Relaxed surfaces of Fe8Se18Sn (P-1)

Miller indices refer to the conventional cell with roughly a = 27.7 Å, b = 5.8 Å, c = 6.0 Å, alpha = 89.9°, beta = 97.3°, gamma = 95.1°. A slab's termination, or an adsorbate's site, needn't be the most stable one. Unless it was free, the lattice is the bulk crystal's, which may come from another functional.

A (010) slab (32 Fe, 72 Se and 4 Sn atoms), relaxed in r2SCAN+rVV10 with the first 41 atoms held:
108
Lattice="5.9544 0 0 2.4357 27.4664 0 0 0 26.1412" pbc="T T F"
Fe 4.822 19.585 11.042
Se 5.71 1.322 11.112
Fe 2.678 22.427 11.298
Se 3.57 4.166 11.368
Se 3.203 16.051 11.435
Se 1.433 7.013 11.626
Fe 6.495 25.272 11.552
Se 6.981 18.906 11.733
Fe 1.919 0.648 11.807
Se 5.212 9.868 11.924
Se 4.844 21.754 11.992
Fe 5.736 3.493 12.061
Se 2.704 24.597 12.247
Fe 3.592 6.334 12.317
Fe 1.443 9.216 12.548
Se 6.52 27.442 12.502
Se 1.946 2.818 12.757
Se 6.133 16.011 12.874
Se 5.761 5.665 13.013
Se 1.947 11.442 13.139
Se 4.001 18.795 13.104
Se 3.651 8.52 13.267
Se 7.82 21.631 13.361
Sn 5.792 13.123 13.45
Fe 3.979 16.504 13.623
Se 5.683 24.475 13.616
Se 3.422 14.222 13.783
Fe 1.84 19.327 13.909
Se 3.545 27.318 13.871
Se 4.925 2.696 14.126
Fe 5.66 22.173 14.165
Se 2.791 5.539 14.382
Fe 3.521 25.013 14.419
Se 1.807 17.014 14.47
Se 6.615 8.39 14.624
Fe 4.901 0.391 14.675
Se 5.631 19.865 14.712
Fe 2.762 3.231 14.929
Se 3.497 22.708 14.968
Fe 0.628 6.078 15.185
Se 7.313 25.553 15.223
Se 6.195 16.743 7.001
Se 3.933 19.299 7.355
Sn 6.215 13.974 7.467
Se 7.793 22.136 7.598
Se 3.594 14.762 7.712
Se 5.654 24.977 7.852
Fe 4.063 17.076 7.971
Se 1.076 0.346 8.109
Fe 1.888 19.878 8.3
Se 4.891 3.189 8.363
Fe 5.713 22.727 8.549
Se 2.743 6.026 8.625
Se 1.826 17.531 8.712
Fe 3.571 25.56 8.796
Se 6.603 8.839 8.867
Fe 4.947 0.933 9.044
Se 4.71 11.54 8.963
Se 5.637 20.411 8.954
Se 3.498 23.232 9.205
Fe 2.806 3.772 9.3
Se 7.313 26.073 9.455
Fe 0.651 6.6 9.563
Se 2.736 1.448 9.707
Fe 4.468 9.506 9.839
Se 0.595 4.286 9.971
Sn 3.157 13.505 10.069
Se 6.529 14.425 10.117
Se 4.809 17.44 10.06
Se 4.401 7.159 10.207
Se 2.213 9.995 10.429
Se 2.668 20.266 10.363
Se 6.481 23.111 10.618
Fe 6.978 16.679 10.798
Se 4.341 25.951 10.87
Se 4.938 11.24 15.365
Se 2.747 0.936 15.465
Fe 4.49 8.883 15.487
Se 0.613 3.786 15.722
Se 4.761 16.875 15.836
Se 4.437 6.604 15.978
Sn 2.475 12.089 15.994
Se 6.546 14.069 16.003
Se 2.316 9.348 16.127
Se 2.634 19.731 16.117
Fe 7.059 16.248 16.445
Se 6.462 22.575 16.378
Se 4.336 25.427 16.627
Fe 4.843 19.093 16.666
Se 5.722 0.806 16.877
Fe 2.724 21.954 16.933
Se 3.578 3.645 17.127
Fe 6.547 24.8 17.19
Fe 1.98 0.181 17.436
Se 1.427 6.529 17.432
Se 3.212 15.843 17.352
Se 6.888 18.366 17.495
Fe 5.794 3.025 17.689
Se 5.267 9.337 17.709
Se 4.794 21.192 17.762
Fe 3.647 5.859 17.95
Se 2.671 24.05 18.004
Fe 1.591 8.913 18.161
Se 6.494 26.9 18.256
Se 1.921 2.279 18.508
Se 2.338 10.99 18.655
Se 5.737 5.113 18.768
Se 3.627 7.907 19.014

A (01-1) slab (48 Fe, 108 Se and 6 Sn atoms), relaxed in r2SCAN+rVV10 with the first 60 atoms held:
162
Lattice="8.2885 0 0 4.0489 27.3644 0 0 0 26.5789" pbc="T T F"
Sn 9.821 13.51 11.073
Fe 6.079 23.235 11.168
Fe 10.224 23.231 11.169
Fe 1.697 4.435 11.276
Fe 5.84 4.439 11.275
Sn 6.243 14.16 11.371
Se 2.804 16.9 11.47
Se 10.764 25.49 11.636
Se 6.382 6.7 11.743
Se 6.581 21 11.784
Se 2.202 2.206 11.889
Se 4.362 19.792 11.863
Se 8.274 0.99 11.969
Se 1.866 10.707 11.978
Se 7.942 9.567 12.059
Se 8.144 23.865 12.115
Se 3.761 5.071 12.224
Fe 9.048 17.518 12.485
Fe 4.847 17.571 12.453
Se 8.415 15.251 12.61
Fe 4.54 26.123 12.582
Fe 8.685 26.123 12.582
Fe 4.299 7.328 12.693
Fe 8.449 7.329 12.688
Se 9.556 19.807 12.939
Se 5.176 1.018 13.05
Se 4.862 9.601 13.136
Se 4.7 15.329 13.157
Se 5.046 23.891 13.196
Se 8.953 5.097 13.302
Se 11.116 22.675 13.277
Se 6.735 3.882 13.383
Se 7.081 12.444 13.422
Se 6.919 18.172 13.443
Se 6.605 26.755 13.529
Se 2.225 7.966 13.64
Fe 3.332 20.444 13.891
Fe 7.482 20.445 13.885
Fe 3.096 1.649 13.997
Fe 7.241 1.65 13.996
Se 3.366 12.521 13.969
Fe 6.934 10.202 14.126
Fe 2.733 10.254 14.094
Se 8.02 22.702 14.355
Se 3.637 3.908 14.464
Se 3.839 18.206 14.52
Se 9.915 17.066 14.601
Se 11.795 26.783 14.61
Se 7.419 7.981 14.716
Se 9.578 25.567 14.69
Se 5.2 6.772 14.795
Se 5.399 21.073 14.835
Se 1.017 2.282 14.943
Se 8.977 10.873 15.109
Sn 5.538 13.612 15.208
Fe 5.941 23.333 15.304
Fe 10.084 23.337 15.303
Fe 1.557 4.541 15.41
Fe 5.702 4.537 15.411
Sn 10.248 14.262 15.506
Sn 2.235 14.096 7.011
Se 4.308 15.613 7.227
Se 7.729 5.606 7.325
Se 7.081 17.103 7.409
Se 8.724 20.062 7.593
Se 10.968 20.808 7.638
Se 6.794 25.652 7.573
Se 6.485 2.044 7.701
Se 2.362 6.72 7.672
Se 4.243 0.955 7.771
Se 6.023 10.67 7.85
Se 3.944 9.512 7.876
Se 3.982 23.883 8.052
Se 8.735 15.657 8.498
Fe 5.025 17.412 8.476
Fe 8.923 17.991 8.543
Fe 6.777 4.067 8.639
Fe 8.59 7.467 8.594
Fe 4.847 25.929 8.557
Fe 8.732 26.091 8.616
Se 1.133 0.948 8.75
Fe 4.354 7.327 8.695
Se 5.551 19.689 8.68
Fe 0.977 5.132 8.889
Se 9.114 9.66 8.908
Se 9.281 23.819 9.036
Se 7.095 22.608 9.121
Se 2.728 3.743 9.158
Se 4.907 5.126 9.205
Se 3.182 12.598 9.253
Se 2.858 18.154 9.304
Se 6.485 7.999 9.446
Se 10.897 26.688 9.354
Fe 7.689 20.281 9.724
Fe 7.338 1.588 9.85
Se 7.658 12.532 9.752
Fe 3.469 20.376 9.759
Fe 3.231 1.55 9.9
Fe 2.92 10.184 9.97
Fe 6.998 10.244 9.964
Se 4.013 22.65 10.161
Se 7.992 3.772 10.443
Se 5.802 16.886 10.464
Se 8.051 18.144 10.528
Se 7.781 26.727 10.529
Se 1.138 6.783 10.574
Se 3.425 7.982 10.598
Se 5.591 25.446 10.597
Se 9.7 20.994 10.697
Se 5.274 2.185 10.811
Se 4.967 10.804 10.969
Se 6.814 16.969 15.61
Se 6.507 25.587 15.768
Se 2.081 6.779 15.882
Se 4 1.046 16.05
Se 6.19 2.327 15.982
Se 8.356 19.79 15.981
Se 10.643 20.99 16.005
Se 3.73 9.629 16.051
Se 5.979 10.887 16.114
Se 3.789 24.001 16.136
Se 7.768 5.122 16.418
Fe 4.783 17.529 16.615
Fe 8.86 17.589 16.609
Fe 4.443 26.185 16.729
Fe 8.55 26.222 16.679
Fe 8.312 7.397 16.82
Se 4.123 15.24 16.827
Fe 4.092 7.492 16.855
Se 5.296 19.774 17.133
Se 0.884 1.084 17.225
Se 8.923 9.618 17.275
Se 8.599 15.175 17.325
Se 6.873 22.646 17.374
Se 9.053 24.03 17.421
Se 2.5 3.953 17.543
Se 4.686 5.165 17.458
Se 10.955 18.113 17.67
Fe 10.804 22.641 17.69
Se 10.648 26.824 17.829
Se 6.23 8.084 17.899
Fe 7.427 20.446 17.884
Fe 5.004 23.706 17.94
Fe 3.049 1.682 17.963
Fe 6.934 1.844 18.022
Fe 2.858 9.781 18.036
Fe 3.19 20.305 17.985
Fe 6.756 10.361 18.103
Se 3.046 12.116 18.08
Se 7.799 3.89 18.527
Se 5.758 17.103 18.729
Se 7.837 18.26 18.703
Se 7.538 26.818 18.808
Se 9.102 6.965 18.941
Se 9.419 21.053 18.906
Se 5.296 25.729 18.878
Se 4.987 2.121 19.005
Se 3.057 7.711 18.986
Se 4.7 10.669 19.17
Se 4.052 22.166 19.254
Se 7.473 12.159 19.352
Sn 9.546 13.676 19.568

A (-111) slab (48 Fe, 108 Se and 6 Sn atoms), relaxed in r2SCAN+rVV10 with the first 60 atoms held:
162
Lattice="8.277 0 0 3.4606 27.3562 0 0 0 26.5761" pbc="T T F"
Fe 2.114 4.267 11.067
Fe 6.251 4.264 11.067
Se 2.615 16.808 11.152
Se 5.402 10.515 11.282
Fe 5.903 23.056 11.368
Fe 10.043 23.06 11.367
Sn 1.792 13.982 11.506
Se 5.711 2.018 11.585
Se 1.608 6.515 11.631
Se 3.821 7.733 11.687
Se 9.499 20.809 11.881
Se 5.399 25.301 11.931
Se 8.328 3.656 12.029
Se 7.614 26.518 11.984
Fe 3.327 10.008 12.218
Se 5.788 16.716 12.224
Fe 7.437 9.955 12.275
Se 7.923 17.939 12.265
Se 3.84 22.445 12.328
Se 8.09 12.213 12.407
Fe 3.649 1.407 12.547
Fe 7.788 1.408 12.548
Se 6.918 7.719 12.772
Fe 3.299 20.198 12.845
Se 3.418 12.276 12.854
Fe 7.443 20.199 12.851
Se 3.145 3.652 13.112
Se 10.708 26.516 13.066
Se 5.358 4.87 13.164
Se 1.275 9.368 13.211
Se 2.743 17.944 13.365
Se 6.936 22.442 13.412
Se 1.587 0.796 13.51
Se 9.15 23.66 13.464
Fe 4.851 7.113 13.725
Fe 8.996 7.114 13.731
Se 8.877 15.036 13.722
Se 5.376 19.594 13.804
Fe 4.507 25.904 14.028
Fe 8.646 25.905 14.029
Se 8.454 4.867 14.248
Se 4.205 15.099 14.169
Se 4.372 9.373 14.311
Fe 4.858 17.358 14.301
Se 6.507 10.596 14.353
Fe 8.968 17.304 14.358
Se 3.966 23.657 14.547
Se 4.68 0.794 14.592
Se 6.895 2.011 14.645
Se 2.796 6.503 14.695
Se 8.474 19.579 14.889
Se 10.686 20.798 14.945
Se 6.584 25.294 14.991
Sn 2.226 13.33 15.07
Fe 2.252 4.253 15.209
Fe 6.392 4.256 15.208
Se 6.893 16.797 15.294
Se 1.402 10.504 15.424
Fe 6.043 23.049 15.509
Fe 10.181 23.045 15.509
Se 3.378 11.322 6.914
Se 1.307 9.914 7.048
Sn 4.989 13.538 7.251
Se 5.493 6.891 7.37
Se 8.156 21.832 7.428
Se 7.788 7.583 7.485
Se 1.4 1.819 7.557
Se 9.397 25.38 7.733
Se 5.257 20.72 7.807
Se 3.365 26.45 7.777
Se 4.226 3.575 7.954
Se 9.875 16.812 8.035
Se 3.683 17.94 8.062
Fe 7.586 9.879 8.188
Fe 3.318 9.439 8.345
Se 7.15 12.211 8.3
Se 2.553 7.337 8.45
Fe 3.367 1.546 8.527
Fe 7.741 1.33 8.583
Fe 9.113 23.382 8.722
Fe 7.305 19.988 8.76
Se 6.461 26.515 8.754
Fe 3.276 20.14 8.853
Se 7.158 3.586 8.96
Se 1.047 4.765 9.009
Fe 6.627 22.326 8.99
Se 5.445 9.372 9.087
Se 6.737 17.827 9.135
Se 4.881 23.718 9.244
Se 5.575 0.765 9.33
Se 10.987 22.343 9.312
Fe 8.812 7.046 9.622
Fe 4.653 7.243 9.559
Se 4.494 14.786 9.637
Se 9.421 19.525 9.615
Se 8.325 15.039 9.861
Fe 4.373 25.925 9.926
Fe 8.546 25.879 9.873
Se 4.184 4.874 10.033
Se 2.391 10.506 10.145
Fe 8.874 17.321 10.124
Se 8.464 9.331 10.202
Fe 4.684 17.311 10.216
Se 0.417 0.762 10.512
Se 6.763 6.503 10.528
Se 7.899 23.711 10.523
Se 2.614 2.053 10.555
Sn 6.418 13.24 10.651
Se 6.47 20.711 10.729
Se 4.195 19.512 10.779
Se 10.609 25.303 10.852
Se 1.686 2.009 15.724
Se 5.825 6.602 15.847
Se 8.1 7.8 15.797
Sn 5.877 14.072 15.925
Se 5.531 20.809 16.048
Se 9.681 25.26 16.021
Se 4.396 3.601 16.054
Se 3.6 26.55 16.064
Fe 7.611 10.001 16.36
Se 9.903 16.806 16.431
Se 3.831 17.981 16.374
Fe 3.421 9.991 16.452
Se 8.11 22.438 16.543
Fe 3.748 1.433 16.703
Fe 7.922 1.387 16.65
Se 3.97 12.273 16.715
Se 7.8 12.526 16.939
Se 2.874 7.787 16.961
Fe 7.642 20.069 17.017
Fe 3.483 20.266 16.954
Se 6.72 26.547 17.246
Se 7.414 3.594 17.332
Se 1.308 4.969 17.264
Se 5.558 9.485 17.441
Se 6.849 17.94 17.49
Fe 5.668 4.986 17.586
Se 2.971 22.548 17.567
Se 5.137 23.726 17.616
Fe 9.019 7.172 17.723
Se 5.833 0.797 17.822
Fe 4.99 7.324 17.817
Fe 3.181 3.93 17.854
Fe 8.927 25.767 18.049
Fe 4.554 25.983 17.993
Se 9.742 19.975 18.126
Fe 8.976 17.873 18.231
Se 5.145 15.101 18.277
Fe 4.709 17.433 18.388
Se 8.612 9.372 18.514
Se 2.42 10.5 18.541
Se 8.069 23.737 18.622
Se 0.652 0.863 18.8
Se 2.898 1.932 18.843
Se 7.038 6.592 18.77
Se 10.895 25.493 19.019
Se 4.139 5.48 19.148
Se 4.507 19.73 19.091
Se 6.802 20.421 19.206
Sn 7.306 13.775 19.326
Se 2.711 17.399 19.528
Se 8.917 15.99 19.662

A (-111) slab (48 Fe, 108 Se and 6 Sn atoms), relaxed in r2SCAN+rVV10 with the first 60 atoms held:
162
Lattice="8.277 0 0 3.4606 27.3562 0 0 0 26.5761" pbc="T T F"
Fe 2.114 4.267 11.067
Fe 6.251 4.264 11.067
Se 2.615 16.808 11.152
Se 5.402 10.515 11.282
Fe 5.903 23.056 11.368
Fe 10.043 23.06 11.367
Sn 1.792 13.982 11.506
Se 5.711 2.018 11.585
Se 1.608 6.515 11.631
Se 3.821 7.733 11.687
Se 9.499 20.809 11.881
Se 5.399 25.301 11.931
Se 8.328 3.656 12.029
Se 7.614 26.518 11.984
Fe 3.327 10.008 12.218
Se 5.788 16.716 12.224
Fe 7.437 9.955 12.275
Se 7.923 17.939 12.265
Se 3.84 22.445 12.328
Se 8.09 12.213 12.407
Fe 3.649 1.407 12.547
Fe 7.788 1.408 12.548
Se 6.918 7.719 12.772
Fe 3.299 20.198 12.845
Se 3.418 12.276 12.854
Fe 7.443 20.199 12.851
Se 3.145 3.652 13.112
Se 10.708 26.516 13.066
Se 5.358 4.87 13.164
Se 1.275 9.368 13.211
Se 2.743 17.944 13.365
Se 6.936 22.442 13.412
Se 1.587 0.796 13.51
Se 9.15 23.66 13.464
Fe 4.851 7.113 13.725
Fe 8.996 7.114 13.731
Se 8.877 15.036 13.722
Se 5.376 19.594 13.804
Fe 4.507 25.904 14.028
Fe 8.646 25.905 14.029
Se 8.454 4.867 14.248
Se 4.205 15.099 14.169
Se 4.372 9.373 14.311
Fe 4.858 17.358 14.301
Se 6.507 10.596 14.353
Fe 8.968 17.304 14.358
Se 3.966 23.657 14.547
Se 4.68 0.794 14.592
Se 6.895 2.011 14.645
Se 2.796 6.503 14.695
Se 8.474 19.579 14.889
Se 10.686 20.798 14.945
Se 6.584 25.294 14.991
Sn 2.226 13.33 15.07
Fe 2.252 4.253 15.209
Fe 6.392 4.256 15.208
Se 6.893 16.797 15.294
Se 1.402 10.504 15.424
Fe 6.043 23.049 15.509
Fe 10.181 23.045 15.509
Se 3.393 11.321 6.908
Se 1.312 9.914 7.052
Sn 4.993 13.529 7.262
Se 5.492 6.899 7.365
Se 7.789 7.584 7.483
Se 8.255 21.69 7.505
Se 1.401 1.822 7.564
Se 9.394 25.337 7.734
Se 5.406 20.56 7.838
Se 3.363 26.42 7.773
Se 9.658 17.241 7.856
Se 4.232 3.567 7.955
Se 3.657 17.908 8.076
Fe 7.594 9.883 8.191
Fe 3.322 9.437 8.344
Se 7.175 12.219 8.294
Fe 3.376 1.541 8.529
Se 2.552 7.335 8.45
Fe 7.748 1.311 8.576
Fe 9.151 23.331 8.734
Se 6.461 26.517 8.76
Fe 7.434 19.708 8.895
Fe 3.352 20.12 8.858
Se 7.157 3.575 8.959
Se 1.046 4.762 9.007
Se 6.626 17.585 9.005
Fe 6.691 22.18 9.001
Se 5.448 9.373 9.092
Se 4.959 23.668 9.245
Se 5.578 0.752 9.325
Se 11.066 22.348 9.303
Fe 8.811 7.05 9.622
Fe 4.652 7.247 9.555
Se 4.463 14.751 9.678
Se 9.545 19.583 9.704
Se 8.381 15.097 9.807
Fe 4.383 25.927 9.919
Fe 8.551 25.867 9.867
Se 4.184 4.874 10.035
Se 2.396 10.503 10.144
Fe 8.783 17.489 10.078
Se 8.467 9.329 10.204
Fe 4.637 17.24 10.224
Se 0.418 0.752 10.511
Se 6.762 6.502 10.526
Se 7.904 23.685 10.516
Se 2.614 2.049 10.556
Sn 6.477 13.288 10.629
Se 4.247 19.48 10.796
Se 6.498 20.67 10.755
Se 10.614 25.297 10.848
Se 1.681 2.015 15.728
Se 5.796 6.643 15.821
Se 8.048 7.832 15.78
Sn 5.818 14.024 15.947
Se 5.533 20.811 16.05
Se 9.681 25.263 16.02
Se 4.391 3.628 16.06
Se 3.6 26.561 16.065
Fe 7.658 10.073 16.352
Se 9.898 16.809 16.432
Se 3.828 17.984 16.372
Fe 3.512 9.824 16.498
Se 8.111 22.438 16.541
Fe 3.744 1.446 16.71
Fe 7.912 1.386 16.657
Se 3.914 12.215 16.769
Se 2.75 7.729 16.872
Se 7.832 12.561 16.898
Fe 7.643 20.066 17.021
Fe 3.484 20.263 16.954
Se 7.336 3.644 17.331
Se 1.229 4.964 17.273
Se 6.717 26.56 17.251
Se 6.846 17.939 17.484
Fe 5.604 5.132 17.575
Se 5.669 9.727 17.571
Se 2.972 22.55 17.569
Se 5.138 23.737 17.617
Fe 8.943 7.192 17.718
Fe 4.861 7.604 17.681
Se 5.834 0.795 17.816
Fe 3.144 3.981 17.842
Fe 8.918 25.771 18.047
Fe 4.547 26.001 18
Se 9.742 19.977 18.126
Fe 8.973 17.875 18.233
Se 5.12 15.093 18.282
Fe 4.701 17.429 18.385
Se 8.638 9.405 18.5
Se 8.063 23.745 18.622
Se 6.888 6.752 18.738
Se 2.637 10.071 18.72
Se 0.655 0.892 18.803
Se 2.901 1.975 18.842
Se 10.893 25.491 19.013
Se 4.04 5.623 19.071
Se 4.506 19.729 19.093
Se 6.802 20.413 19.211
Sn 7.302 13.783 19.314
Se 2.706 17.398 19.524
Se 8.902 15.991 19.668

A (2-11) slab (48 Fe, 108 Se and 6 Sn atoms), relaxed in r2SCAN+rVV10 with the first 61 atoms held:
162
Lattice="8.2885 0 0 3.7707 28.7821 0 0 0 26.0915" pbc="T T F"
Se 4.7 17.021 10.993
Se 5.399 23.004 10.95
Se 1.171 1.996 11.071
Se 1.195 8.01 11.089
Se 1.866 12.254 11.191
Fe 4.401 28.48 11.272
Fe 8.545 28.48 11.273
Se 3.839 20.168 11.472
Se 3.86 26.183 11.474
Se 7.921 5.171 11.595
Se 7.942 11.186 11.597
Fe 3.236 2.874 11.796
Fe 7.379 2.873 11.797
Se 9.915 19.099 11.877
Se 6.839 0.575 11.997
Se 10.586 23.344 11.98
Se 6.382 8.349 12.118
Se 7.081 14.333 12.076
Fe 1.697 6.046 12.322
Fe 5.84 6.049 12.319
Se 8.367 22.209 12.402
Se 5.3 3.751 12.521
Se 9.051 26.518 12.501
Se 4.862 11.528 12.619
Se 3.366 14.564 12.577
Fe 4.299 9.224 12.848
Fe 8.449 9.223 12.842
Se 6.809 19.326 12.857
Se 6.833 25.377 12.928
Se 3.741 0.912 13.025
Se 3.761 6.927 13.046
Fe 2.733 12.429 13.349
Fe 6.934 12.388 13.394
Se 5.273 22.533 13.429
Se 2.202 4.087 13.549
Sn 5.538 15.966 13.451
Sn 10.248 16.674 13.549
Se 5.295 28.553 13.451
Se 2.225 10.106 13.571
Fe 8.852 20.251 13.605
Fe 4.764 20.21 13.651
Se 8.274 2.945 13.975
Se 3.737 25.712 13.954
Se 8.953 7.262 14.071
Se 8.977 13.313 14.143
Fe 3.199 23.416 14.152
Fe 7.337 23.417 14.158
Se 4.131 18.075 14.423
Se 10.924 21.111 14.381
Se 6.715 0.106 14.478
Se 6.735 6.121 14.499
Se 7.419 10.43 14.598
Fe 5.801 26.594 14.678
Fe 9.946 26.59 14.681
Se 8.705 18.306 14.924
Se 9.404 24.29 14.882
Se 5.176 3.282 15.002
Se 5.2 9.295 15.02
Se 5.871 13.54 15.123
Fe 0.491 0.984 15.204
Fe 4.636 0.984 15.203
Se 6.338 28.552 6.959
Se 5.546 0.867 7.18
Se 5.974 11.086 7.288
Se 3.984 3.973 7.639
Se 3.981 9.817 7.571
Se 7.935 18.983 7.69
Se 7.641 25.939 7.757
Fe 3.45 1.682 7.934
Se 5.836 17.862 7.88
Se 3.108 12.99 8.004
Fe 7.507 1.581 8.084
Se 6.7 21.774 8.107
Se 2.38 7.071 8.16
Se 4.401 20.996 8.368
Fe 8.042 28.076 8.411
Se 1.316 2.532 8.495
Fe 1.907 4.792 8.491
Se 7.605 13.349 8.488
Se 4.982 24.853 8.531
Fe 5.713 26.983 8.54
Fe 5.952 4.727 8.555
Se 2.743 18.508 8.647
Se 9.146 10.208 8.652
Se 8.048 5.676 8.981
Fe 4.397 7.997 8.997
Fe 8.64 7.989 9.02
Se 11.032 24.073 8.965
Se 11.948 28.432 9.056
Fe 6.988 11.154 9.339
Se 9.582 21.297 9.308
Fe 2.912 11.081 9.458
Sn 9.816 14.341 9.515
Se 6.532 2.849 9.634
Se 6.506 8.833 9.578
Sn 6.35 15.539 9.583
Se 9.743 27.28 9.602
Fe 4.738 18.944 9.697
Fe 9.054 18.895 9.733
Se 8.006 24.478 9.955
Se 4.233 1.687 10.054
Se 4.97 6.013 10.133
Se 4.952 12.042 10.2
Fe 7.46 22.091 10.205
Fe 3.341 22.118 10.277
Se 8.647 16.677 10.365
Se 6.912 19.804 10.495
Se 2.716 4.832 10.577
Se 6.484 27.592 10.562
Se 3.427 9.164 10.676
Fe 5.915 25.304 10.748
Fe 10.092 25.301 10.766
Se 3.671 12.395 15.446
Se 7.876 21.5 15.394
Se 7.857 27.482 15.387
Se 3.64 6.451 15.458
Fe 7.225 4.169 15.69
Fe 3.117 4.187 15.751
Se 5.665 20.377 15.802
Se 6.334 24.609 15.899
Se 2.566 1.815 16.006
Se 2.087 9.599 16.035
Fe 1.563 7.31 16.249
Fe 5.747 7.355 16.233
Se 4.072 23.458 16.332
Se 4.604 27.797 16.35
Se 0.984 5.006 16.631
Se 8.893 12.689 16.631
Se 7.773 8.175 16.849
Fe 8.282 10.392 16.771
Fe 4.09 10.547 16.767
Se 10.807 20.793 16.839
Se 10.682 26.658 16.902
Se 7.824 2.212 16.997
Fe 6.707 13.704 17.151
Sn 10.491 18.117 17.185
Se 5.589 1.435 17.416
Fe 2.825 13.024 17.387
Se 7.63 15.778 17.371
Sn 6.404 18.166 17.445
Se 9.246 23.81 17.43
Fe 8.628 28.087 17.409
Fe 4.636 21.445 17.484
Fe 8.706 21.552 17.508
Fe 6.299 27.008 17.548
Se 6.169 5.353 17.556
Se 6.232 11.37 17.638
Se 3.902 4.541 17.862
Fe 11.353 24.721 17.872
Se 4.648 8.508 18.042
Se 2.681 15.145 18.005
Fe 7.116 24.625 18.016
Se 2.933 0.364 18.197
Se 2.603 7.217 18.296
Se 6.637 22.371 18.33
Se 4.8 13.974 18.386
Se 8.443 19.406 18.538
Se 3.022 11.277 18.784
Se 4.563 19.462 18.837
Se 5.02 25.444 18.783
Se 9.203 10.232 18.944
Se 7.993 26.541 19.016

A (2-11) slab (48 Fe, 108 Se and 6 Sn atoms), relaxed in r2SCAN+rVV10 with the first 61 atoms held:
162
Lattice="8.2885 0 0 3.7707 28.7821 0 0 0 26.0915" pbc="T T F"
Se 4.7 17.021 10.993
Se 5.399 23.004 10.95
Se 1.171 1.996 11.071
Se 1.195 8.01 11.089
Se 1.866 12.254 11.191
Fe 4.401 28.48 11.272
Fe 8.545 28.48 11.273
Se 3.839 20.168 11.472
Se 3.86 26.183 11.474
Se 7.921 5.171 11.595
Se 7.942 11.186 11.597
Fe 3.236 2.874 11.796
Fe 7.379 2.873 11.797
Se 9.915 19.099 11.877
Se 6.839 0.575 11.997
Se 10.586 23.344 11.98
Se 6.382 8.349 12.118
Se 7.081 14.333 12.076
Fe 1.697 6.046 12.322
Fe 5.84 6.049 12.319
Se 8.367 22.209 12.402
Se 5.3 3.751 12.521
Se 9.051 26.518 12.501
Se 4.862 11.528 12.619
Se 3.366 14.564 12.577
Fe 4.299 9.224 12.848
Fe 8.449 9.223 12.842
Se 6.809 19.326 12.857
Se 6.833 25.377 12.928
Se 3.741 0.912 13.025
Se 3.761 6.927 13.046
Fe 2.733 12.429 13.349
Fe 6.934 12.388 13.394
Se 5.273 22.533 13.429
Se 2.202 4.087 13.549
Sn 5.538 15.966 13.451
Sn 10.248 16.674 13.549
Se 5.295 28.553 13.451
Se 2.225 10.106 13.571
Fe 8.852 20.251 13.605
Fe 4.764 20.21 13.651
Se 8.274 2.945 13.975
Se 3.737 25.712 13.954
Se 8.953 7.262 14.071
Se 8.977 13.313 14.143
Fe 3.199 23.416 14.152
Fe 7.337 23.417 14.158
Se 4.131 18.075 14.423
Se 10.924 21.111 14.381
Se 6.715 0.106 14.478
Se 6.735 6.121 14.499
Se 7.419 10.43 14.598
Fe 5.801 26.594 14.678
Fe 9.946 26.59 14.681
Se 8.705 18.306 14.924
Se 9.404 24.29 14.882
Se 5.176 3.282 15.002
Se 5.2 9.295 15.02
Se 5.871 13.54 15.123
Fe 0.491 0.984 15.204
Fe 4.636 0.984 15.203
Se 6.337 28.557 6.956
Se 5.544 0.868 7.18
Se 5.993 11.065 7.284
Se 3.99 3.975 7.636
Se 3.984 9.823 7.575
Se 7.945 18.981 7.686
Se 7.634 25.945 7.753
Fe 3.447 1.69 7.935
Se 5.841 17.87 7.882
Se 3.099 12.986 8.007
Fe 7.504 1.583 8.082
Se 6.69 21.775 8.102
Se 2.386 7.071 8.162
Se 4.404 20.98 8.369
Fe 8.039 28.079 8.412
Se 1.313 2.532 8.491
Fe 1.913 4.791 8.49
Se 7.617 13.351 8.502
Se 4.981 24.858 8.535
Fe 5.705 26.993 8.542
Fe 5.957 4.728 8.555
Se 9.141 10.205 8.656
Se 2.754 18.428 8.664
Se 8.05 5.675 8.979
Fe 4.399 7.994 8.997
Fe 8.644 7.982 9.017
Se 11.031 24.076 8.962
Se 11.947 28.432 9.054
Se 9.577 21.286 9.342
Fe 2.914 11.081 9.45
Fe 6.995 11.156 9.35
Sn 9.827 14.362 9.529
Se 6.532 2.849 9.634
Se 6.508 8.834 9.578
Sn 6.345 15.544 9.574
Se 9.741 27.28 9.601
Fe 9.057 18.902 9.729
Fe 4.757 18.952 9.704
Se 8.005 24.479 9.951
Se 4.233 1.689 10.053
Se 4.973 6.013 10.133
Se 4.954 12.044 10.199
Fe 7.463 22.094 10.203
Fe 3.336 22.118 10.275
Se 8.631 16.688 10.369
Se 6.912 19.801 10.493
Se 2.719 4.833 10.577
Se 6.485 27.593 10.564
Se 3.428 9.162 10.675
Fe 5.914 25.306 10.746
Fe 10.09 25.302 10.765
Se 3.67 12.402 15.445
Se 7.874 21.5 15.394
Se 7.859 27.479 15.391
Se 3.639 6.45 15.467
Fe 7.234 4.172 15.702
Fe 3.108 4.179 15.758
Se 5.661 20.386 15.799
Se 6.333 24.607 15.902
Se 2.564 1.811 16.011
Se 2.088 9.602 16.022
Fe 1.566 7.308 16.238
Fe 5.723 7.348 16.223
Se 4.068 23.461 16.334
Se 4.605 27.796 16.351
Se 0.988 5.017 16.557
Se 8.898 12.687 16.635
Fe 8.293 10.403 16.777
Fe 4.097 10.555 16.767
Se 10.801 20.807 16.845
Se 7.757 8.161 16.906
Se 10.677 26.657 16.903
Se 7.825 2.202 17.003
Fe 6.712 13.697 17.156
Sn 10.497 18.139 17.186
Se 5.587 1.431 17.416
Fe 2.82 13.034 17.385
Se 7.647 15.762 17.382
Sn 6.415 18.163 17.414
Se 9.239 23.806 17.441
Fe 8.641 28.076 17.417
Fe 4.631 21.442 17.489
Fe 8.7 21.549 17.51
Fe 6.302 27.007 17.546
Se 6.155 5.359 17.558
Se 6.241 11.381 17.6
Se 3.91 4.528 17.877
Fe 11.349 24.717 17.875
Se 4.638 8.512 18.038
Se 2.674 15.17 17.968
Fe 7.11 24.62 18.021
Se 2.937 0.358 18.204
Se 2.562 7.285 18.306
Se 6.629 22.369 18.341
Se 4.792 13.999 18.38
Se 8.44 19.406 18.544
Se 3.031 11.291 18.787
Se 4.564 19.456 18.822
Se 5.017 25.448 18.78
Se 9.239 10.162 18.92
Se 7.99 26.535 19.022
